Relaxed structures: Sr(111) on HfC(001) (rock salt structure)

The metal film is strained to fit the substrate, and the learned potential PET-MAD placed it. DFT then relaxed the substrate's upper half and the film's two nearest planes, with the rest of the film rigid.

The strained film alone (32 Sr atoms), relaxed in r2SCAN+rVV10:
32
Lattice="3.2741 6.5481 0 -16.3703 6.5481 0 0 0 31.2995" pbc="T T F"
Sr -0.178 3.714 15.344
Sr -4.263 5.39 15.342
Sr -8.376 7.009 15.334
Sr -0.591 7.813 15.35
Sr -12.519 8.653 15.34
Sr -4.732 9.462 15.336
Sr -8.841 11.082 15.348
Sr -12.916 12.756 15.344
Sr -6.656 5.109 18.737
Sr -10.76 6.738 18.734
Sr -7.072 9.2 18.742
Sr -2.568 3.462 18.752
Sr 1.104 5.91 18.755
Sr -2.978 7.564 18.753
Sr -14.858 8.361 18.76
Sr -11.183 10.822 18.753
Sr -0.875 1.574 22.219
Sr -4.967 3.211 22.219
Sr -9.06 4.848 22.219
Sr -1.284 5.666 22.219
Sr -13.152 6.485 22.219
Sr -5.376 7.303 22.219
Sr -9.469 8.94 22.219
Sr -13.562 10.578 22.219
Sr 0.217 3.757 25.721
Sr -3.876 5.394 25.721
Sr -7.968 7.031 25.721
Sr -0.193 7.849 25.721
Sr -12.061 8.668 25.721
Sr -4.285 9.486 25.721
Sr -8.378 11.123 25.721
Sr -12.47 12.76 25.721

The substrate's slab alone (48 C and 48 Hf atoms), relaxed in r2SCAN+rVV10:
96
Lattice="3.2741 6.5481 0 -16.3703 6.5481 0 0 0 31.2995" pbc="T T F"
C -1.637 1.637 5.5
C -11.459 4.911 5.5
C -8.185 4.911 5.5
C -4.911 4.911 5.5
C -1.637 4.911 5.5
C 1.637 4.911 5.5
C -14.733 8.185 5.5
C -11.459 8.185 5.5
C -8.185 8.185 5.5
C -4.911 8.185 5.5
C -1.637 8.185 5.5
C -11.459 11.459 5.5
Hf 0 0 5.581
Hf -6.548 3.274 5.581
Hf -3.274 3.274 5.581
Hf 0 3.274 5.581
Hf -13.096 6.548 5.581
Hf -9.822 6.548 5.581
Hf -6.548 6.548 5.581
Hf -3.274 6.548 5.581
Hf 0 6.548 5.581
Hf -13.096 9.822 5.581
Hf -9.822 9.822 5.581
Hf -6.548 9.822 5.581
C 0 0 7.819
Hf -1.637 1.637 7.819
C -6.548 3.274 7.819
C -3.274 3.274 7.819
C 0 3.274 7.819
Hf -11.459 4.911 7.819
Hf -8.185 4.911 7.819
Hf -4.911 4.911 7.819
Hf -1.637 4.911 7.819
Hf 1.637 4.911 7.819
C -13.096 6.548 7.819
C -9.822 6.548 7.819
C -6.548 6.548 7.819
C -3.274 6.548 7.819
C 0 6.548 7.819
Hf -14.733 8.185 7.819
Hf -11.459 8.185 7.819
Hf -8.185 8.185 7.819
Hf -4.911 8.185 7.819
Hf -1.637 8.185 7.819
C -13.096 9.822 7.819
C -9.822 9.822 7.819
C -6.548 9.822 7.819
Hf -11.459 11.459 7.819
Hf 0 0 10.105
C -1.637 1.637 10.131
Hf -6.548 3.274 10.105
Hf -3.274 3.274 10.105
Hf 0 3.274 10.105
C -11.459 4.911 10.131
C -8.185 4.911 10.131
C -4.911 4.911 10.131
C -1.637 4.911 10.131
C 1.637 4.911 10.131
Hf -13.096 6.548 10.105
Hf -9.822 6.548 10.105
Hf -6.548 6.548 10.105
Hf -3.274 6.548 10.105
Hf 0 6.548 10.105
C -14.733 8.185 10.131
C -11.459 8.185 10.131
C -8.185 8.185 10.131
C -4.911 8.185 10.131
C -1.637 8.185 10.131
Hf -13.096 9.822 10.105
Hf -9.822 9.822 10.105
Hf -6.548 9.822 10.105
C -11.459 11.459 10.131
C 0 0 12.436
Hf -1.637 1.637 12.356
C -6.548 3.274 12.436
C -3.274 3.274 12.436
C 0 3.274 12.436
Hf -11.459 4.911 12.356
Hf -8.185 4.911 12.356
Hf -4.911 4.911 12.356
Hf -1.637 4.911 12.356
Hf 1.637 4.911 12.356
C -13.097 6.548 12.436
C -9.823 6.548 12.436
C -6.548 6.548 12.436
C -3.274 6.548 12.436
C 0 6.548 12.436
Hf -14.733 8.185 12.356
Hf -11.459 8.185 12.356
Hf -8.185 8.185 12.356
Hf -4.911 8.185 12.356
Hf -1.637 8.185 12.356
C -13.097 9.822 12.436
C -9.823 9.822 12.436
C -6.548 9.822 12.436
Hf -11.459 11.459 12.356

The strained film alone (32 Sr atoms), relaxed in r2SCAN+rVV10:
32
Lattice="3.2741 6.5481 0 -16.3703 6.5481 0 0 0 31.2995" pbc="T T F"
Sr -0.728 3.543 14.802
Sr -4.821 5.18 14.802
Sr 2.955 5.998 14.802
Sr -8.914 6.816 14.802
Sr -1.138 7.635 14.802
Sr -13.006 8.454 14.802
Sr -5.23 9.272 14.802
Sr -9.323 10.909 14.802
Sr -3.103 3.277 18.24
Sr -7.196 4.913 18.24
Sr 0.58 5.731 18.24
Sr -11.288 6.551 18.24
Sr -3.512 7.369 18.24
Sr -15.381 8.188 18.24
Sr -7.605 9.006 18.24
Sr -11.697 10.643 18.24
Sr -1.362 1.383 21.724
Sr -5.454 3.02 21.724
Sr -9.547 4.657 21.724
Sr -1.771 5.475 21.724
Sr -13.639 6.294 21.724
Sr -5.863 7.112 21.724
Sr -9.956 8.749 21.724
Sr -14.049 10.386 21.724
Sr -0.27 3.565 25.226
Sr -4.363 5.202 25.226
Sr -8.455 6.839 25.226
Sr -0.679 7.658 25.226
Sr -12.548 8.476 25.226
Sr -4.772 9.295 25.226
Sr -8.865 10.932 25.226
Sr -12.957 12.569 25.226
